Relaxed structures: amorphous SiO2/HfO2 with an oxide layer of 75% Yb and 25% B

Each slab has the added oxide between SiO2 below and HfO2 above. Learned potentials melted, quenched and relaxed it. DFT then relaxed only its middle, for up to 12 steps.

A slab (B2Hf24O108Si24Yb6), relaxed in r2SCAN:
164
Lattice="10.5 0 0 0 10.5 0 0 0 29" pbc="T T F"
O 7.487 4.775 5.224
O 4.785 4.361 5.333
O 6.222 2.207 5.496
O 2.153 3.563 5.693
O 9.976 4.324 5.657
O 9.567 6.902 5.689
Si 6.265 3.812 5.782
O 1.538 8.068 5.909
O 0.274 1.742 5.983
Si 8.825 5.439 5.987
O 8.296 1.01 6.149
O 9.984 9.557 6.078
O 6.051 10.086 6.056
Si 0.625 3.317 6.227
Si 3.409 4.463 6.216
O 2.889 5.972 6.238
O 4.306 8.141 6.313
Si 10.488 8.053 6.427
Si 6.728 1.001 6.48
Si 9.77 0.587 6.57
Si 2.859 7.511 6.677
Si 5.507 8.925 7.059
O 6.395 3.799 7.403
O 8.242 5.737 7.473
O 6.797 7.999 7.497
O 3.838 4.085 7.75
O 0.604 3.731 7.781
O 6.477 1.127 8.108
O 0.049 7.833 8.079
O 9.853 0.628 8.177
Si 7.15 6.618 8.29
O 2.609 7.785 8.261
Si 5.287 4.387 8.412
O 4.895 9.647 8.377
O 5.663 5.964 8.478
Si 1.278 8.18 9.071
Si 5.717 0.221 9.301
Si 0.468 0.588 9.347
O 1.511 1.833 9.271
Si 0.97 3.375 9.322
O 1.346 9.764 9.367
O 7.911 6.874 9.682
O 5.519 3.776 9.864
O 2.028 4.417 9.931
O 4.867 1.175 10.341
O 7.854 2.551 10.273
O 6.542 9.746 10.339
O 10.229 3.368 10.387
O 1.083 7.442 10.478
O 10.014 0.785 10.629
Si 6.759 3.573 10.863
Si 9.28 2.18 10.994
Si 7.979 6.478 11.246
Si 2.665 4.585 11.419
O 7.374 4.966 11.364
O 3.443 5.983 11.501
O 3.603 3.239 11.665
Si 4.639 1.96 11.767
O 9.511 6.514 11.828
Si 6.212 8.978 11.756
Si 0.239 7.627 11.862
O 7.062 7.586 11.966
O 4.67 8.597 12.043
O 10.177 9.072 12.128
O 6.095 2.765 12.15
O 9.015 1.934 12.559
O 1.651 4.33 12.663
Hf 3.358 7.355 12.934
O 6.868 9.979 12.894
O 4.039 1.233 13.04
O 1.282 7.15 13.04
Yb 9.7 10.386 13.633
Yb 2.684 2.752 13.838
O 8.729 4.641 13.807
Yb 7.736 2.946 13.918
Yb 0.102 5.275 14.063
O 1.082 1.14 14.226
O 3.898 6.068 14.186
B 6.95 9.45 14.193
O 8.165 9.34 14.737
O 5.846 9.007 14.798
O 3.383 8.614 15.029
O 0.925 3.531 15.056
O 9.226 1.853 15.196
O 4.111 3.633 15.232
O 0.13 9.192 15.177
Si 0.325 2.088 15.411
O 6.597 2.111 15.581
Yb 1.938 10.057 15.626
O 9.881 6.146 15.909
Si 4.768 8.666 15.932
Hf 3.941 5.478 16.067
O 3.291 1.28 16.288
Yb 9.163 8.281 16.425
B 8.794 5.471 16.488
O 5.083 7.157 16.494
Hf 4.918 2.421 16.607
O 8.654 4.12 16.696
O 0.751 1.419 16.801
O 7.832 6.4 16.892
O 2.273 5.258 16.987
Hf 8.085 2.158 17.085
O 4.852 9.693 17.184
O 8.364 0.122 17.278
O 5.198 4.746 17.483
O 1.926 9.792 17.699
O 6.38 2.533 18.131
Hf 2.358 1.293 18.177
Hf 6.304 6.665 18.261
O 9.913 8.573 18.442
O 3.929 2.489 18.458
O 7.161 8.441 18.596
O 8.904 2.146 18.904
O 1.326 2.89 18.91
Hf 1.78 5.155 18.883
O 1.685 7.084 19.029
O 4.761 7.576 19.113
Hf 8.571 9.996 19.098
Hf 5.179 9.434 19.208
Hf 5.233 3.824 19.344
Hf 1.22 8.92 19.284
O 6.636 5.277 19.712
O 3.342 10.458 19.712
O 3.524 4.934 19.796
O 10.409 4.883 19.773
O 6.78 0.094 19.874
O 10.48 0.161 19.858
Hf 10.198 2.916 19.998
O 1.654 3.926 21.448
O 5.157 3.923 21.447
O 8.652 3.925 21.445
O 5.152 9.174 21.446
O 8.653 9.174 21.449
O 1.659 9.176 21.452
O 1.654 1.204 21.644
O 5.152 1.202 21.645
O 8.654 1.201 21.643
O 1.655 6.454 21.643
O 5.155 6.451 21.64
O 8.655 6.453 21.643
Hf 3.403 0.089 21.934
Hf 6.902 0.089 21.931
Hf 10.404 0.09 21.933
Hf 3.404 5.339 21.929
Hf 6.903 5.339 21.929
Hf 10.404 5.341 21.93
Hf 1.654 2.676 23.033
Hf 5.154 2.677 23.034
Hf 8.653 2.677 23.03
Hf 1.656 7.925 23.035
Hf 5.155 7.926 23.031
Hf 8.655 7.926 23.034
O 3.405 3.971 23.405
O 6.904 3.973 23.407
O 10.401 3.973 23.404
O 3.407 9.221 23.411
O 6.901 9.222 23.405
O 10.403 9.222 23.409
O 3.402 1.53 23.46
O 6.904 1.531 23.455
O 10.403 1.531 23.458
O 3.406 6.778 23.456
O 6.905 6.78 23.455
O 10.405 6.78 23.457

A slab (B2Hf24O108Si24Yb6), relaxed in r2SCAN:
164
Lattice="10.5 0 0 0 10.5 0 0 0 29" pbc="T T F"
O 8.751 1.072 5.199
O 0.899 1.515 5.315
O 9.747 3.645 5.406
O 7.981 8.925 5.476
O 6.188 0.344 5.676
O 3.649 1.097 5.73
O 9.071 6.394 5.682
Si 9.928 2.061 5.786
Si 7.746 10.481 5.916
O 7.373 4.471 6.055
Si 8.949 4.845 6.188
Si 2.13 1.106 6.314
Si 8.864 7.868 6.357
O 10.311 8.581 6.436
Si 5.07 1.144 6.529
O 5.533 2.681 6.695
O 1.906 10.106 6.89
Si 6.373 3.944 7.205
O 9.815 1.931 7.415
O 2.064 2.247 7.447
O 8.029 0.079 7.521
O 5.334 5.141 7.546
Si 0.784 9.171 7.574
O 9.45 4.824 7.745
O 8.181 7.773 7.842
O 4.922 0.519 8.029
O 1.421 7.861 8.259
Si 9.256 0.728 8.354
O 7.304 3.575 8.499
O 10.433 10.126 8.586
O 3.167 4.187 8.695
Si 4.35 5.271 8.815
Si 2.384 2.801 8.91
O 3.718 6.763 8.894
Si 8.369 4.724 8.974
O 7.489 6.05 9.308
Si 2.225 7.116 9.446
Si 8.172 7.544 9.436
Si 4.533 0.681 9.566
O 3.615 1.995 9.693
O 8.566 0.995 9.79
O 1.054 2.48 9.843
O 1.281 5.837 9.865
O 3.605 9.947 9.976
O 5.121 5.031 10.223
O 9.595 7.228 10.167
O 7.618 8.924 10.181
O 9.325 4.573 10.302
O 5.969 0.621 10.38
Si 7.47 0.052 10.54
Si 10.379 5.878 10.678
O 2.443 7.882 10.856
Si 3.684 8.905 11.219
O 5.13 8.297 11.305
Si 0.911 2.115 11.475
Si 5.768 5.305 11.689
O 1.274 0.557 11.804
O 7.014 6.346 11.85
O 7.895 0.134 12.144
O 9.814 2.123 12.094
O 1.753 3.239 12.174
O 0.026 5.649 12.238
O 6.463 3.944 12.258
Yb 8.638 4.285 12.593
O 3.329 9.655 12.605
O 4.505 5.777 12.671
Yb 6.69 8.254 12.666
Si 8.807 1.205 13.091
Si 1.975 10.354 13.119
Yb 2.158 4.966 13.245
O 7.995 2.429 13.737
O 1.081 9.213 13.834
O 8.492 7.777 13.894
O 2.237 1.057 14.162
O 3.677 3.587 14.169
O 5.487 7.747 14.234
O 9.35 0.292 14.326
O 8.273 5.344 14.271
Si 4.726 6.355 14.262
O 4.875 1.4 14.442
Yb 6.031 3.171 14.36
B 8.759 6.539 14.562
Si 3.425 2.022 14.699
O 0.826 4.624 14.683
O 3.242 6.182 14.898
Hf 9.956 8.838 14.855
O 5.519 5.215 15.098
O 9.708 6.761 15.562
O 2.929 2.544 16.167
Hf 3.936 4.462 16.331
Hf 0.276 4.983 16.436
O 5.631 3.159 16.496
O 9.919 3.227 16.609
O 9.659 9.329 16.646
Yb 9.42 1.214 16.752
O 2.156 5.138 17.153
O 0.508 6.958 17.729
O 0.684 0.667 17.798
O 4.529 5.941 17.793
O 7.551 1.131 17.902
O 7.675 6.306 17.898
O 7.413 8.839 17.937
O 4.104 8.411 17.989
O 4.281 0.796 18.089
Yb 2.287 2.083 18.145
Hf 5.763 2.208 18.248
Hf 2.491 7.048 18.188
Hf 9.196 7.718 18.196
Hf 5.914 7.582 18.339
O 3.909 3.45 18.472
O 0.799 3.125 19.141
O 2.082 8.889 19.276
O 9.035 3.654 19.407
O 6.208 3.87 19.379
B 10.076 2.779 19.515
O 9.394 9.32 19.471
Hf 3.963 9.954 19.482
Hf 7.482 10.262 19.47
Hf 4.452 4.947 19.62
Hf 7.846 5.127 19.58
Hf 0.67 10.278 19.578
O 5.818 9.062 19.772
O 2.804 6.235 19.898
O 9.204 6.622 19.944
O 2.447 0.892 20.004
O 6.033 1.131 20.039
O 9.711 1.443 19.97
O 5.973 6.376 19.995
O 0.733 5.179 21.661
O 4.225 5.172 21.658
O 7.726 5.173 21.656
O 0.725 10.428 21.656
O 4.226 10.424 21.654
O 7.731 10.422 21.654
O 7.73 2.449 21.85
O 0.728 2.456 21.847
O 0.73 7.705 21.85
O 4.228 2.449 21.851
O 4.228 7.698 21.852
O 7.729 7.699 21.851
Hf 2.476 1.338 22.136
Hf 5.977 1.336 22.138
Hf 9.48 1.337 22.139
Hf 2.478 6.586 22.145
Hf 5.978 6.585 22.141
Hf 9.48 6.588 22.14
Hf 0.729 3.922 23.242
Hf 4.227 3.921 23.241
Hf 7.729 3.92 23.239
Hf 0.729 9.175 23.24
Hf 4.229 9.172 23.238
Hf 7.73 9.172 23.239
O 2.478 5.216 23.621
O 5.976 5.214 23.614
O 9.475 5.215 23.611
O 2.477 10.467 23.609
O 5.978 10.465 23.61
O 9.476 10.465 23.614
O 2.476 2.773 23.665
O 5.979 2.773 23.664
O 9.48 2.773 23.667
O 2.478 8.026 23.668
O 5.979 8.024 23.665
O 9.48 8.024 23.667

A slab (B2Hf24O108Si24Yb6), relaxed in r2SCAN:
164
Lattice="10.5 0 0 0 10.5 0 0 0 30" pbc="T T F"
O 8.5 3.417 5.371
O 6.526 1.433 5.89
Si 7.221 2.867 6.291
O 3.839 0.305 6.459
O 5.876 3.805 6.504
Si 9.366 3.855 6.761
Si 5.399 0.698 6.856
O 9.153 5.465 6.913
O 0.466 3.497 6.981
O 6.089 9.77 7.124
O 1.533 9.385 7.311
Si 2.679 0.043 7.607
O 8.234 2.994 7.643
O 3.312 3.668 7.604
O 7.688 7.738 7.701
O 1.906 1.447 7.839
Si 4.943 3.433 7.815
Si 1.785 3.06 7.906
O 5.182 1.82 8.046
Si 8.811 6.591 8.034
O 10.291 7.312 8.226
Si 6.584 8.789 8.291
Si 1.046 8.331 8.489
O 2.461 7.602 8.933
O 5.242 8.067 8.914
O 5.672 4.279 8.994
O 3.459 9.999 8.953
O 8.081 5.749 9.232
O 7.314 9.8 9.34
O 1.367 3.552 9.402
Si 3.756 8.474 9.485
O 0.505 9.265 9.703
Si 5.345 4.143 10.588
O 8.042 1.453 10.689
O 9.094 3.969 10.707
O 5.15 2.497 10.751
Si 8.112 5.229 10.761
Si 7.811 10.357 10.792
Si 1.238 3.229 11.018
O 3.69 8.512 11.073
O 0.075 2.107 11.322
O 6.69 4.694 11.293
O 4.136 4.91 11.29
Si 0.273 9.393 11.269
O 9.238 9.831 11.417
Si 9.001 2.534 11.48
O 2.632 2.495 11.589
O 1.584 10.203 11.814
Si 4.126 1.962 11.883
O 8.513 6.391 11.862
O 6.721 9.848 11.908
O 1.22 4.474 12.026
O 4.076 0.371 12.128
O 0.4 8.006 12.136
Si 3.078 9.617 12.078
O 8.365 2.751 12.927
Yb 3.081 4.465 13.014
O 4.642 2.705 13.231
Si 8.313 6.713 13.431
O 2.999 8.7 13.396
Si 6.83 9.58 13.527
Si 0.591 7.708 13.693
O 7.481 8.075 13.725
B 3.111 7.463 13.918
Yb 6.689 2.262 13.973
O 1.902 6.739 13.986
O 7.521 0.349 14.193
O 7.685 5.43 14.202
O 9.754 6.945 14.252
O 5.366 9.489 14.283
O 4.237 6.916 14.389
O 0.634 9.003 14.688
O 3.773 4.696 15.096
B 4.311 5.865 15.384
O 3.001 10.224 15.417
Si 4.613 10.203 15.536
O 0.756 1.097 15.614
O 5.173 1.235 15.704
Si 7.999 4.798 15.678
Si 1.396 10.153 15.653
O 6.835 3.58 15.802
O 9.376 4.067 16.013
O 4.993 6.254 16.518
O 7.86 6.105 16.695
Yb 9.843 7.912 16.869
O 4.975 9.322 16.875
Yb 0.037 2.545 16.957
O 8.013 8.858 16.974
Hf 6.342 7.713 17.113
O 1.01 9.384 17.052
Hf 5.655 2.549 17.156
O 4.162 3.31 18.098
O 1.621 3.369 18.083
O 6.389 1.062 18.315
O 9.755 0.997 18.39
O 10.098 6.388 18.441
O 2.89 0.707 18.536
O 6.549 3.741 18.654
O 6.291 6.433 18.707
O 9.735 3.698 18.805
O 9.828 8.957 18.834
Yb 8.184 5.137 18.894
O 2.867 5.796 18.934
O 2.918 8.762 18.94
O 6.356 8.941 18.86
Hf 8.146 10.226 18.918
Hf 4.736 5.06 19.038
Hf 1.217 10.128 19.021
Hf 4.541 10.128 19.044
Hf 0.994 4.943 19.094
Yb 2.859 2.393 19.93
O 0.999 1.203 20.285
O 4.76 1.207 20.295
O 8.071 1.212 20.333
Hf 9.822 2.349 20.3
Hf 6.405 2.43 20.322
O 8.186 6.575 20.449
Hf 2.865 7.423 20.388
Hf 6.396 7.646 20.424
Hf 9.909 7.631 20.367
O 1.054 6.469 20.591
O 4.679 6.494 20.576
O 1.062 3.782 20.73
O 4.723 3.838 20.662
O 1.096 9.004 20.745
O 8.113 9.104 20.715
O 8.078 3.75 20.792
O 4.678 9.028 20.776
O 2.871 2.637 22.412
O 6.368 2.641 22.414
O 9.874 2.645 22.41
O 2.873 7.889 22.403
O 6.373 7.893 22.407
O 9.872 7.894 22.411
O 2.872 5.163 22.599
O 6.374 5.168 22.602
O 9.871 5.172 22.608
O 2.874 10.416 22.605
O 6.375 10.42 22.6
O 9.874 10.421 22.597
Hf 4.622 4.048 22.893
Hf 1.119 4.053 22.894
Hf 8.123 4.055 22.895
Hf 1.123 9.303 22.889
Hf 4.624 9.302 22.889
Hf 8.124 9.304 22.89
Hf 2.873 1.386 23.996
Hf 6.374 1.386 23.995
Hf 9.874 1.388 23.992
Hf 2.874 6.636 23.986
Hf 6.374 6.639 23.99
Hf 9.873 6.642 23.996
O 1.122 0.238 24.418
O 4.626 0.239 24.417
O 8.124 0.238 24.418
O 1.119 2.68 24.368
O 4.619 2.681 24.372
O 8.125 2.68 24.365
O 1.125 5.491 24.419
O 4.623 5.49 24.413
O 8.121 5.492 24.424
O 1.125 7.932 24.362
O 4.622 7.931 24.361
O 8.122 7.933 24.363

A slab (B2Hf24O108Si24Yb6), relaxed in r2SCAN:
164
Lattice="10.5 0 0 0 10.5 0 0 0 29" pbc="T T F"
O 1.021 2.878 5.38
O 8.848 3.365 5.36
O 9.662 0.844 5.511
O 3.728 3.622 5.546
O 8.934 8.699 5.508
O 1.872 5.429 5.567
O 8.555 5.945 5.59
O 5.6 1.878 5.848
O 6.349 4.383 5.842
Si 10.038 2.383 5.9
Si 2.183 3.877 5.976
Si 7.954 4.515 6.106
O 3.03 7.819 6.194
Si 8.817 10.15 6.242
Si 5.149 3.364 6.294
Si 9.135 7.288 6.309
O 4.617 9.996 6.363
O 7.244 10.468 6.359
Si 1.817 6.752 6.522
O 0.26 7.228 6.487
Si 5.798 0.552 6.739
Si 4.233 8.568 7.029
O 5.679 7.827 7.224
O 10.024 2.492 7.528
O 2.139 3.711 7.597
O 8.171 4.303 7.722
O 8.223 7.359 7.668
O 9.385 9.998 7.744
O 4.959 3.397 7.922
O 2.187 6.271 8.034
O 5.723 0.973 8.321
Si 6.803 7.678 8.393
Si 9.48 3.697 8.47
O 3.749 8.803 8.543
O 1.15 9.013 8.541
O 0.044 4.913 8.572
Si 1.66 4.864 8.629
Si 10.202 9.527 9.025
Si 5.55 2.409 9.061
O 6.447 6.393 9.304
O 6.797 9.007 9.286
Si 2.463 8.874 9.502
O 6.995 2.654 9.837
O 10.158 0.248 10.046
O 9.411 3.2 9.978
O 9.648 8.256 10.008
O 2.099 4.854 10.177
O 4.767 2.831 10.464
O 2.223 7.624 10.553
O 2.793 10.085 10.56
O 4.257 6.057 10.754
Si 5.833 6.25 10.784
Si 6.526 9.153 10.872
Si 2.693 6.078 11.032
Yb 9.04 1.579 11.111
O 5.451 10.332 11.078
Si 6.212 3.28 11.2
O 6.4 4.882 11.435
O 6.086 7.71 11.492
O 7.964 9.617 11.475
Si 9.217 8.526 11.551
Si 3.945 10.424 11.682
O 0.4 1.637 12.38
O 8.62 7.293 12.411
O 3.658 1.293 12.484
O 6.804 2.511 12.452
O 10.473 9.102 12.464
O 2.293 6.209 12.577
Yb 2.018 8.302 12.91
O 3.844 9.304 12.862
O 1.052 3.859 13.135
O 8.617 0.746 13.303
B 0.686 2.636 13.292
Hf 10.362 0.193 13.79
Si 8.559 6.936 14.032
O 9.889 6.151 14.343
O 1.806 10.115 14.275
Hf 3.47 0.758 14.366
Yb 7.136 1.704 14.381
Yb 1.304 5.436 14.516
O 7.112 6.262 14.456
O 0.451 2.032 14.63
O 5.363 0.485 14.837
O 1.927 7.573 14.945
O 8.473 8.346 14.888
O 4.092 5.436 15.205
O 3.201 2.46 15.252
O 8.732 2.856 15.633
O 6.106 3.144 15.663
Hf 5.672 6.498 15.744
O 10.237 9.915 15.757
Si 10.366 2.866 15.98
O 7.545 10.445 16.029
O 0.725 4.188 16.066
Hf 4.289 3.73 16.204
Hf 1.619 9.013 16.188
Si 8.727 9.32 16.175
O 3.315 10.152 16.56
Hf 5.605 10.242 16.723
O 5.532 8.217 16.767
Hf 7.468 3.457 17.165
O 5.876 5.182 17.174
O 10.495 1.918 17.267
O 8.66 4.938 17.487
O 8.883 8.698 17.642
O 4.939 1.697 17.661
O 1.169 8.155 17.838
O 3.547 4.452 17.991
O 7.918 1.807 18.306
Yb 2.818 0.727 18.527
O 6.413 10.214 18.556
O 0.905 0.038 18.897
O 2.126 2.678 18.856
B 3.149 3.495 18.922
Hf 9.908 1.601 19.116
Hf 10.285 8.77 19.14
O 6.693 3.707 19.179
Hf 5.239 5.202 19.269
Hf 6.026 1.549 19.354
Hf 8.594 5.275 19.369
O 6.897 6.411 19.359
Yb 5.957 8.316 19.424
O 4.3 0.099 19.84
O 9.432 3.456 19.838
O 4.352 6.923 19.752
O 9.532 6.961 19.803
O 4.198 3.377 19.865
O 9.147 10.37 19.856
O 0.226 1.668 21.437
O 0.227 5.163 21.441
O 0.227 8.668 21.439
O 5.479 1.671 21.457
O 5.477 5.169 21.456
O 5.479 8.665 21.455
O 2.951 1.667 21.644
O 8.198 1.664 21.641
O 2.953 5.163 21.647
O 8.197 5.165 21.634
O 2.953 8.668 21.646
O 8.198 8.664 21.631
Hf 4.069 3.415 21.942
Hf 9.316 3.415 21.919
Hf 4.07 6.916 21.939
Hf 9.317 6.914 21.919
Hf 4.067 10.418 21.939
Hf 9.315 10.414 21.918
Hf 1.474 1.664 23.027
Hf 6.734 1.663 23.038
Hf 1.478 5.162 23.029
Hf 6.734 5.164 23.036
Hf 1.478 8.665 23.027
Hf 6.736 8.662 23.034
O 0.184 3.414 23.394
O 5.44 3.419 23.416
O 0.185 6.915 23.393
O 5.438 6.916 23.415
O 7.883 6.915 23.45
O 0.182 10.42 23.393
O 5.438 10.418 23.411
O 2.626 3.412 23.463
O 7.882 3.416 23.452
O 2.625 6.915 23.456
O 2.624 10.415 23.46
O 7.882 10.409 23.452

A slab (B2Hf24O108Si24Yb6), relaxed in r2SCAN:
164
Lattice="10.5 0 0 0 10.5 0 0 0 29" pbc="T T F"
O 0.058 4.29 5.146
O 0.013 8.662 5.138
O 8.322 10.027 5.217
O 9.067 2.102 5.254
O 1.52 6.485 5.389
O 8.272 7.332 5.412
O 6.614 1.457 5.535
O 2.605 4.09 5.511
O 2.578 8.879 5.478
O 8.034 4.657 5.608
Si 9.26 3.594 5.815
Si 9.034 8.709 5.787
Si 8.101 0.973 5.89
Si 1.323 4.971 5.886
Si 1.286 8.006 5.866
O 4.821 10.1 5.901
O 4.25 2.17 5.995
O 4.728 7.453 6.032
O 4.949 4.838 6.333
Si 3.943 8.838 6.328
Si 5.319 1.043 6.391
Si 3.852 3.66 6.423
Si 8.076 6.075 6.415
Si 5.199 6.271 7.038
O 6.773 6.34 7.299
O 9.481 3.463 7.432
O 9.126 8.83 7.412
O 8.233 0.871 7.513
O 1.112 4.947 7.514
O 9.29 6.03 7.497
O 1.049 8.034 7.479
O 3.565 8.89 7.907
O 5.707 0.946 7.981
O 3.523 3.583 7.983
Si 10.117 4.784 8.136
Si 10.39 8.672 8.414
O 4.507 6.543 8.485
Si 7.152 0.854 8.732
O 1.491 1.993 8.76
O 0.194 10.215 8.934
Si 3.863 7.894 9.148
Si 2.826 2.873 9.27
O 7.204 9.83 9.406
O 9.987 4.593 9.694
Si 0.627 1.033 9.777
O 10.422 7.85 9.805
O 7.039 1.863 9.936
O 5.059 8.531 10.022
O 3.849 1.999 10.136
O 2.579 7.721 10.122
O 2.308 4.111 10.205
O 9.814 1.956 10.339
Si 6.636 8.677 10.4
O 7.417 7.328 10.658
Si 9.63 3.508 10.833
Si 1.125 7.57 10.868
Yb 5.44 1.004 10.951
O 1.354 0.744 11.192
O 0.892 6.06 11.322
O 8.329 3.975 11.585
Si 1.69 4.687 11.57
O 6.397 9.55 11.796
O 0.43 3.615 11.944
Yb 7.299 5.722 12.06
O 1.019 8.439 12.235
O 2.742 4.963 12.713
O 6.175 1.654 12.753
O 5.653 4.408 12.832
Yb 0.479 1.555 12.873
O 5.722 7.242 12.908
Si 5.947 8.829 13.219
O 9.955 10.27 13.416
Si 5.778 2.947 13.565
Si 0.515 9.054 13.65
Yb 4.266 5.869 13.727
O 4.58 9.582 13.695
O 8.202 5.705 14.069
O 7.204 9.025 14.233
O 1.997 2.285 14.271
O 4.391 2.578 14.335
O 7.017 3.171 14.65
O 1.798 9.637 14.555
O 10.33 7.984 14.703
B 3.264 2.029 14.792
Yb 8.034 0.512 15.085
O 9.919 1.903 15.134
Si 7.434 4.692 15.096
O 6.112 5.632 15.353
O 4.156 7.592 15.413
O 3.508 4.956 15.498
Hf 3.746 9.571 15.481
Yb 8.086 7.574 15.585
O 3.136 1.192 15.906
O 5.725 0.085 16.011
Hf 1.032 1.932 16.166
O 8.846 9.565 16.256
O 8.285 4.509 16.459
B 2.608 4.851 16.451
Hf 0.213 8.792 16.589
O 1.723 3.82 16.802
Hf 4.872 6.325 16.799
O 2.263 8.601 17.018
O 0.726 0.248 17.149
O 9.659 7.161 17.171
O 6.489 7.574 17.15
O 7.725 1.659 17.308
O 2.617 5.819 17.453
O 5.287 4.495 17.564
Hf 6.062 0.56 17.873
Hf 8.678 3.304 17.922
O 4.631 9.417 18.139
O -0.001 2.39 18.23
O 9.983 5.004 18.615
Hf 1.403 4.75 18.748
O 10.249 8.979 18.731
Hf 3.044 8.338 18.771
O 5.041 1.913 18.856
O 4.556 6.888 18.881
Hf 0.22 0.369 19.098
Hf 6.186 8.108 19.07
Hf 5.083 3.782 19.229
Hf 9.587 7.025 19.217
O 7.704 6.872 19.373
O 6.982 9.976 19.389
O 7.352 3.474 19.485
O 2.052 9.967 19.514
O 3.041 3.741 19.649
O 1.678 6.635 19.661
O 9.25 0.701 20.606
O 1.187 1.337 20.819
O 4.087 8.817 20.833
O 0.955 4.497 20.951
O 9.173 5.6 21.044
O 9.345 8.431 21.099
O 5.756 4.814 21.16
O 6.661 8.189 21.241
Hf 2.264 2.983 21.405
Hf 7.248 3.296 21.426
Hf 2.55 10.138 21.441
Hf 7.69 10.034 21.509
O 6.553 1.374 21.581
Hf 2.156 6.245 21.663
O 1.698 8.214 21.777
O 3.577 1.534 21.933
Hf 7.828 6.718 22.188
Hf 10.248 1.219 22.351
O 3.192 4.44 22.412
O 8.881 2.714 22.473
Hf 10.036 4.527 22.568
Hf 5.036 8.354 22.644
Hf 10.421 8.498 22.81
O 7.758 4.79 22.875
O 3.739 6.768 22.87
Hf 5.163 1.125 23.014
O 0.844 2.908 22.994
Hf 5.046 5.027 22.975
O 9.07 10.176 23.017
O 1.069 10.27 22.962
O 0.619 6.187 23.054
O 6.354 9.935 23.134
O 3.841 9.916 23.174
O 6.125 6.74 23.408
O 5.494 3.075 23.489
O 8.887 7.476 23.581

A slab (B2Hf24O108Si24Yb6), relaxed in r2SCAN:
164
Lattice="10.5 0 0 0 10.5 0 0 0 29" pbc="T T F"
O 4.976 3.59 5.311
O 7.311 4.863 5.363
O 5.118 6.359 5.372
O 6.064 8.851 5.424
O 5.819 0.955 5.513
O 8.28 0.032 5.644
O 8.697 2.614 5.617
O 0.345 1.408 5.69
O 3.318 1.573 5.79
Si 5.746 4.946 5.828
O 3.46 8.271 6.027
Si 6.719 10.214 6.048
Si 4.845 2.131 6.063
O 9.864 5.05 6.121
Si 5.002 7.804 6.101
Si 9.296 1.217 6.194
Si 8.514 4.124 6.175
Si 1.825 1.175 6.368
O 1.703 10.051 6.373
O 1.164 7.209 6.579
Si 2.095 8.552 6.853
Si 0.31 5.913 7.153
O 5.679 4.941 7.46
O 5.481 2.404 7.573
O 1.847 2.175 7.656
O 7.958 3.794 7.672
O 5.318 7.782 7.701
O 6.62 9.999 7.686
O 9.252 0.925 7.823
O 1.253 4.799 7.885
Si 6.4 3.652 8.144
O 9.771 6.56 8.178
O 2.117 8.838 8.452
Si 1.799 3.466 8.634
Si 5.643 9.071 8.635
O 8.858 8.914 8.852
O 4.357 10.012 8.953
Si 8.908 0.037 9.145
O 3.249 3.645 9.355
Si 9.411 7.49 9.44
Si 2.908 9.718 9.579
O 6.476 3.668 9.729
O 0.786 2.861 9.832
O 2.161 0.562 10.001
O 10.167 0.392 10.073
O 7.621 0.48 10.078
O 5.994 8.511 10.104
O 0.293 7.574 10.322
O 8.279 6.866 10.431
Si 0.871 1.383 10.527
Si 3.307 3.861 10.995
O 3.44 9.045 10.969
Si 6.408 3.762 11.33
O 2.547 5.233 11.272
Si 5.045 8.943 11.367
Si 7.202 0.719 11.647
O 4.851 4.197 11.632
O 2.72 2.612 11.809
O 6.762 2.268 11.883
O 7.405 4.903 11.94
Si 0.305 7.607 11.939
Si 8.112 6.393 11.998
O 5.909 10.219 12.014
O 0.538 1.235 12.174
O 10.26 9.077 12.281
O 9.739 6.42 12.477
O 4.892 7.802 12.473
O 8.474 0.379 12.622
Yb 3.455 6.19 12.834
O 1.602 7.251 12.82
Si 10.057 0.059 12.881
O 7.431 7.362 13.059
Yb 1.755 2.611 13.694
O 10.348 3.782 13.901
O 2.466 4.68 14.221
Yb 0.599 5.729 14.228
Yb 5.946 8.27 14.268
O 0.217 10.475 14.366
O 4.379 6.697 14.788
O 3.396 9.544 14.825
O 3.445 2.124 15.048
O 8.515 1.844 15.112
O 6.092 10.031 15.409
O 0.788 7.522 15.478
Hf 1.56 9.4 15.466
B 5.203 6.127 15.634
Hf 9.533 3.358 15.668
Hf 4.205 0.55 15.949
O 6.423 6.834 15.941
O 0.865 2.433 15.956
O 8.049 4.676 16.135
O 5.287 4.908 16.278
O 0.635 5.017 16.283
Yb 7.687 0.573 16.401
Yb 2.617 3.866 16.412
O 2.19 0.433 16.685
O 5.897 1.702 16.69
Si 6.84 5.425 16.802
Hf 0.953 6.725 17.361
O 1.706 8.679 17.403
O 9.671 10.268 17.537
O 2.835 5.738 17.642
Hf 0.635 1.403 17.691
B 5.577 2.533 17.713
O 9.314 2.496 17.69
O 4.192 2.721 17.812
O 9.583 6.626 17.905
O 4.355 9.791 17.899
O 1.65 3.053 18.392
O 6.824 5.771 18.356
O 6.497 3.045 18.576
O 7.21 0.424 18.773
Hf 2.638 9.334 19.01
O 7.215 8.385 19.223
O 1.843 0.64 19.282
Hf 8.849 9.74 19.293
Hf 8.294 2.705 19.372
Hf 8.389 6.451 19.393
O 1.84 7.38 19.405
Hf 5.698 9.745 19.367
Hf 3.139 2.452 19.506
Hf 3.431 6.234 19.454
O 9.063 4.485 19.882
O 4.357 8.061 19.857
O 4.481 0.87 19.991
O 9.501 1.067 19.961
O 3.947 4.36 19.981
O 9.611 8.038 20.027
O 2.996 2.703 21.575
O 8.247 2.698 21.575
O 2.998 6.195 21.57
O 8.245 6.2 21.57
O 2.996 9.712 21.567
O 8.244 9.711 21.566
O 0.271 2.701 21.774
O 5.521 2.697 21.764
O 0.268 6.198 21.767
O 5.52 6.194 21.771
O 0.269 9.702 21.764
O 5.518 9.697 21.767
Hf 4.402 0.948 22.056
Hf 9.653 0.951 22.059
Hf 4.403 4.444 22.061
Hf 9.655 4.447 22.062
Hf 4.408 7.946 22.057
Hf 9.656 7.95 22.054
Hf 1.739 2.699 23.161
Hf 6.986 2.695 23.157
Hf 1.741 6.198 23.153
Hf 6.991 6.194 23.156
Hf 1.74 9.702 23.151
Hf 6.991 9.699 23.153
O 8.278 0.947 23.531
O 3.029 0.951 23.53
O 3.031 4.449 23.534
O 8.278 4.449 23.53
O 3.032 7.951 23.523
O 8.283 7.952 23.523
O 0.587 0.948 23.585
O 5.835 0.948 23.582
O 5.839 4.443 23.586
O 0.59 4.452 23.588
O 5.844 7.945 23.582
O 0.594 7.95 23.576
